Relaxed surfaces of Nb3Rh11Cu4 (Cmmm)

Miller indices refer to the conventional cell with roughly a = 3.8 Å, b = 33.9 Å, c = 3.8 Å. A slab's termination, or an adsorbate's site, needn't be the most stable one. Unless it was free, the lattice is the bulk crystal's, which may come from another functional.

A (010) slab (4 Cu, 3 Nb and 11 Rh atoms), relaxed in r2SCAN:
18
Lattice="3.8825 0 0 0 3.8813 0 0 0 29.7338" pbc="T T F"
Cu 0 0 7.4
Cu 1.941 1.941 7.474
Rh 1.941 0 9.163
Rh 0 1.941 9.163
Nb 0 0 10.959
Rh 1.941 1.941 11.045
Rh 1.941 0 12.956
Rh 0 1.941 12.956
Nb 0 0 14.867
Rh 1.941 1.941 14.867
Rh 1.941 0 16.778
Rh 0 1.941 16.778
Rh 1.941 1.941 18.688
Nb 0 0 18.775
Rh 1.941 0 20.571
Rh 0 1.941 20.571
Cu 0 0 22.334
Cu 1.941 1.941 22.26

A (191) slab (20 Cu, 15 Nb and 55 Rh atoms), relaxed in r2SCAN:
90
Lattice="5.4898 0 0 1.3686 20.5643 0 0 0 23.8505" pbc="T T F"
Cu 4.131 12.923 7.425
Rh 2.749 15.216 7.39
Rh 5.481 15.21 7.392
Cu 1.36 12.941 7.476
Rh 4.116 17.506 7.48
Rh 2.722 19.863 7.534
Rh 5.503 19.862 7.534
Rh 5.486 1.628 7.605
Cu 5.477 10.843 7.624
Cu 2.765 10.879 7.626
Nb 1.375 17.482 7.56
Nb 2.741 1.643 7.711
Rh 1.372 4.002 7.677
Rh 4.111 4 7.678
Rh 2.732 6.314 7.717
Rh 4.12 8.631 7.706
Rh 1.383 8.667 7.738
Nb 5.483 6.456 7.814
Nb 4.114 15.807 9.535
Cu 1.378 11.279 9.606
Cu 4.115 11.305 9.631
Rh 2.757 13.513 9.566
Rh 5.479 13.524 9.571
Rh 1.375 15.855 9.591
Nb 5.488 0.003 9.66
Rh 2.736 18.203 9.686
Rh 5.494 18.203 9.686
Rh 2.743 0.008 9.756
Rh 1.371 2.352 9.824
Rh 4.113 2.351 9.824
Nb 2.742 4.743 9.819
Cu 2.747 9.257 9.831
Cu 5.485 9.281 9.798
Rh 5.485 4.718 9.879
Rh 1.358 7.033 9.885
Rh 4.119 7.042 9.893
Nb 1.373 14.133 11.716
Cu 4.127 9.639 11.798
Cu 1.364 9.666 11.82
Rh 2.753 11.887 11.776
Rh 5.488 11.883 11.77
Rh 4.119 14.199 11.783
Rh 2.742 16.557 11.854
Rh 5.491 16.556 11.854
Rh 1.369 18.916 11.925
Nb 4.114 18.916 11.925
Rh 1.369 0.71 11.997
Rh 4.118 0.71 11.996
Cu 5.496 7.601 12.03
Rh 2.741 3.068 12.068
Nb 5.487 3.134 12.135
Rh 1.372 5.384 12.08
Rh 4.107 5.38 12.075
Cu 2.733 7.628 12.053
Cu 4.113 8.01 14.02
Rh 2.741 10.225 13.957
Rh 5.502 10.234 13.966
Rh 1.375 12.548 13.972
Nb 4.118 12.524 14.032
Rh 2.747 14.915 14.027
Rh 5.489 14.915 14.027
Cu 1.375 7.986 14.053
Rh 4.117 17.259 14.095
Cu 2.745 5.962 14.219
Cu 5.482 5.988 14.244
Nb 1.372 17.264 14.19
Rh 2.735 19.628 14.165
Rh 5.493 19.628 14.164
Rh 5.486 1.411 14.259
Nb 2.746 1.46 14.316
Rh 1.381 3.743 14.279
Rh 4.103 3.754 14.285
Nb 1.377 10.811 16.037
Rh 2.74 8.636 16.144
Rh 5.477 8.6 16.113
Rh 4.128 10.952 16.133
Nb 4.119 15.623 16.14
Cu 1.383 6.424 16.227
Cu 4.096 6.388 16.224
Rh 2.749 13.267 16.172
Rh 5.488 13.264 16.173
Rh 1.374 15.639 16.245
Rh 2.725 17.969 16.316
Rh 5.507 17.968 16.317
Nb 1.364 20.349 16.291
Cu 2.729 4.344 16.425
Cu 5.5 4.326 16.375
Rh 4.113 20.325 16.37
Rh 1.379 2.057 16.459
Rh 4.111 2.051 16.461
